Relaxed crystal structures

Ba3Bi2O6 (I4/mmm), relaxed in r2SCAN:
{"group": "I4/mmm", "cell": {"a": 4.569, "c": 20.377}, "sites": [["Ba", "2a", 0, 0, 0], ["Ba", "4e", 0, 0, 0.1808], ["Bi", "4e", 0, 0, 0.4067], ["O", "4e", 0, 0, 0.3041], ["O", "8g", 0, 0.5, 0.0927]]}

BaMgBiH (P4/nmm), relaxed in r2SCAN:
{"group": "P4/nmm", "origin": 2, "cell": {"a": 4.727, "c": 9.568}, "sites": [["Ba", "2c", 0.25, 0.25, 0.1353], ["Mg", "2b", 0.75, 0.25, 0.5], ["Bi", "2c", 0.25, 0.25, 0.687], ["H", "2a", 0.75, 0.25, 0]]}

BaCaMg4Bi4 (P-3m1), relaxed in r2SCAN:
{"group": "P-3m1", "cell": {"a": 4.818, "c": 16.007}, "sites": [["Ba", "1a", 0, 0, 0], ["Ca", "1b", 0, 0, 0.5], ["Mg", "2d", "1/3", "2/3", 0.3238], ["Mg", "2d", "1/3", "2/3", 0.8011], ["Bi", "2d", "1/3", "2/3", 0.1392], ["Bi", "2d", "1/3", "2/3", 0.6152]]}

Ba2Mg4Bi3Sb (P3m1), relaxed in r2SCAN:
{"group": "P3m1", "cell": {"a": 4.86, "c": 16.552}, "sites": [["Ba", "1a", 0, 0, 0], ["Ba", "1a", 0, 0, 0.4969], ["Sb", "1b", "1/3", "2/3", 0.1317], ["Mg", "1c", "2/3", "1/3", 0.1843], ["Mg", "1b", "1/3", "2/3", 0.3065], ["Bi", "1c", "2/3", "1/3", 0.3631], ["Bi", "1b", "1/3", "2/3", 0.6305], ["Mg", "1c", "2/3", "1/3", 0.6874], ["Mg", "1b", "1/3", "2/3", 0.8094], ["Bi", "1c", "2/3", "1/3", 0.8662]]}

BaMgCdBiSb (P2/m), relaxed in r2SCAN:
{"group": "P2/m", "cell": {"a": 8.404, "b": 4.85, "c": 8.227, "beta": 90.46}, "sites": [["Ba", "1a", 0, 0, 0], ["Ba", "1e", 0.5, 0.5, 0], ["Sb", "2m", 0.3409, 0, 0.2645], ["Bi", "2n", 0.8324, 0.5, 0.2655], ["Mg", "2m", 0.3312, 0, 0.6164], ["Cd", "2n", 0.8268, 0.5, 0.6347]]}

BaMgCdBiSb (P3m1), relaxed in r2SCAN:
{"group": "P3m1", "cell": {"a": 4.846, "c": 8.23}, "sites": [["Ba", "1a", 0, 0, 0], ["Bi", "1b", "1/3", "2/3", 0.2684], ["Mg", "1c", "2/3", "1/3", 0.385], ["Cd", "1b", "1/3", "2/3", 0.6338], ["Sb", "1c", "2/3", "1/3", 0.7396]]}

BaMg2Bi2 (Pnma), relaxed in r2SCAN:
{"group": "Pnma", "cell": {"a": 11.543, "b": 4.76, "c": 12.26}, "sites": [["Ba", "4c", 0.2546, 0.25, 0.3141], ["Mg", "4c", 0.0484, 0.25, 0.5985], ["Mg", "4c", 0.0856, 0.25, 0.0468], ["Bi", "4c", 0.4812, 0.25, 0.6725], ["Bi", "4c", 0.3329, 0.25, 0.0267]]}

BaMg2BiSb (Pnma), relaxed in r2SCAN:
{"group": "Pnma", "cell": {"a": 11.382, "b": 4.718, "c": 12.164}, "sites": [["Ba", "4c", 0.2536, 0.25, 0.3147], ["Mg", "4c", 0.0497, 0.25, 0.5961], ["Mg", "4c", 0.0892, 0.25, 0.0459], ["Bi", "4c", 0.4804, 0.25, 0.6734], ["Sb", "4c", 0.3347, 0.25, 0.0268]]}

Ba3Mg6Bi5Sb (P-3m1), relaxed in r2SCAN:
{"group": "P-3m1", "cell": {"a": 4.871, "c": 49.669}, "sites": [["Ba", "2c", 0, 0, 0.0816], ["Ba", "2c", 0, 0, 0.249], ["Ba", "2c", 0, 0, 0.4163], ["Mg", "2d", "1/3", "2/3", 0.0204], ["Mg", "2d", "1/3", "2/3", 0.1856], ["Mg", "2d", "1/3", "2/3", 0.353], ["Mg", "2d", "1/3", "2/3", 0.5203], ["Mg", "2d", "1/3", "2/3", 0.6877], ["Mg", "2d", "1/3", "2/3", 0.855], ["Bi", "2d", "1/3", "2/3", 0.1261], ["Bi", "2d", "1/3", "2/3", 0.2934], ["Bi", "2d", "1/3", "2/3", 0.4608], ["Bi", "2d", "1/3", "2/3", 0.6281], ["Bi", "2d", "1/3", "2/3", 0.7955], ["Sb", "2d", "1/3", "2/3", 0.9622]]}

Ba6Mg12Bi11Sb (P31m), relaxed in r2SCAN:
{"group": "P31m", "cell": {"a": 8.444, "c": 16.605}, "sites": [["Ba", "3c", 0.331, 0, 0], ["Ba", "3c", 0.3335, 0, 0.499], ["Sb", "1a", 0, 0, 0.134], ["Bi", "2b", "1/3", "2/3", 0.1318], ["Mg", "1a", 0, 0, 0.3092], ["Mg", "2b", "1/3", "2/3", 0.3097], ["Mg", "3c", 0.6709, 0, 0.1874], ["Bi", "3c", 0.667, 0, 0.3658], ["Bi", "1a", 0, 0, 0.632], ["Bi", "2b", "1/3", "2/3", 0.6321], ["Mg", "1a", 0, 0, 0.8103], ["Mg", "2b", "1/3", "2/3", 0.8105], ["Mg", "3c", 0.6668, 0, 0.6885], ["Bi", "3c", 0.6662, 0, 0.8668]]}

Ba3CaMg5Bi6 (P31m), relaxed in r2SCANh:
{"group": "P31m", "cell": {"a": 8.571, "c": 8.323}, "sites": [["Ba", "3c", 0.3339, 0, 0], ["Bi", "1a", 0, 0, 0.2526], ["Bi", "2b", "1/3", "2/3", 0.2636], ["Ca", "1a", 0, 0, 0.6228], ["Mg", "2b", "1/3", "2/3", 0.6217], ["Mg", "3c", 0.6619, 0, 0.3746], ["Bi", "3c", 0.6529, 0, 0.7337]]}

Ba3CaMg5Bi6 (P31m), relaxed in r2SCAN:
{"group": "P31m", "cell": {"a": 8.584, "c": 8.33}, "sites": [["Ba", "3c", 0.334, 0, 0], ["Bi", "1a", 0, 0, 0.2525], ["Bi", "2b", "1/3", "2/3", 0.2633], ["Ca", "1a", 0, 0, 0.6226], ["Mg", "2b", "1/3", "2/3", 0.6215], ["Mg", "3c", 0.6619, 0, 0.3746], ["Bi", "3c", 0.6531, 0, 0.7337]]}

Ba3CaMg5Bi6 (Cm), relaxed in r2SCAN:
{"group": "Cm", "cell": {"a": 25.787, "b": 4.947, "c": 8.332, "beta": 89.96}, "sites": [["Ba", "2a", 0, 0, 0], ["Ba", "2a", 0.3371, 0, -0.0026], ["Ba", "2a", 0.6711, 0, -0.0007], ["Bi", "2a", 0.1136, 0, 0.249], ["Bi", "2a", 0.4459, 0, 0.2652], ["Bi", "2a", 0.7813, 0, 0.2624], ["Ca", "2a", 0.1138, 0, 0.6211], ["Mg", "2a", 0.4452, 0, 0.6213], ["Mg", "2a", 0.7826, 0, 0.6199], ["Bi", "2a", 0.2298, 0, 0.7317], ["Bi", "2a", 0.5527, 0, 0.7368], ["Bi", "2a", 0.8912, 0, 0.7324], ["Mg", "2a", 0.2266, 0, 0.3727], ["Mg", "2a", 0.5561, 0, 0.3708], ["Mg", "2a", 0.8914, 0, 0.3774]]}

Ba3CaMg5Bi6 (Cm), relaxed in r2SCAN:
{"group": "Cm", "cell": {"a": 25.984, "b": 4.837, "c": 8.345, "beta": 90.55}, "sites": [["Ba", "2a", 0, 0, 0], ["Ba", "2a", 0.3313, 0, 0.0012], ["Ba", "2a", 0.6583, 0, 0.0133], ["Bi", "2a", 0.1097, 0, 0.288], ["Bi", "2a", 0.4382, 0, 0.2708], ["Bi", "2a", 0.775, 0, 0.2706], ["Ca", "2a", 0.652, 0, 0.5492], ["Mg", "2a", 0.4441, 0, 0.6357], ["Mg", "2a", 0.7829, 0, 0.6312], ["Bi", "2a", 0.221, 0, 0.7334], ["Bi", "2a", 0.5504, 0, 0.7447], ["Bi", "2a", 0.888, 0, 0.7449], ["Mg", "2a", 0.224, 0, 0.3734], ["Mg", "2a", 0.5418, 0, 0.3969], ["Mg", "2a", 0.8871, 0, 0.3903]]}
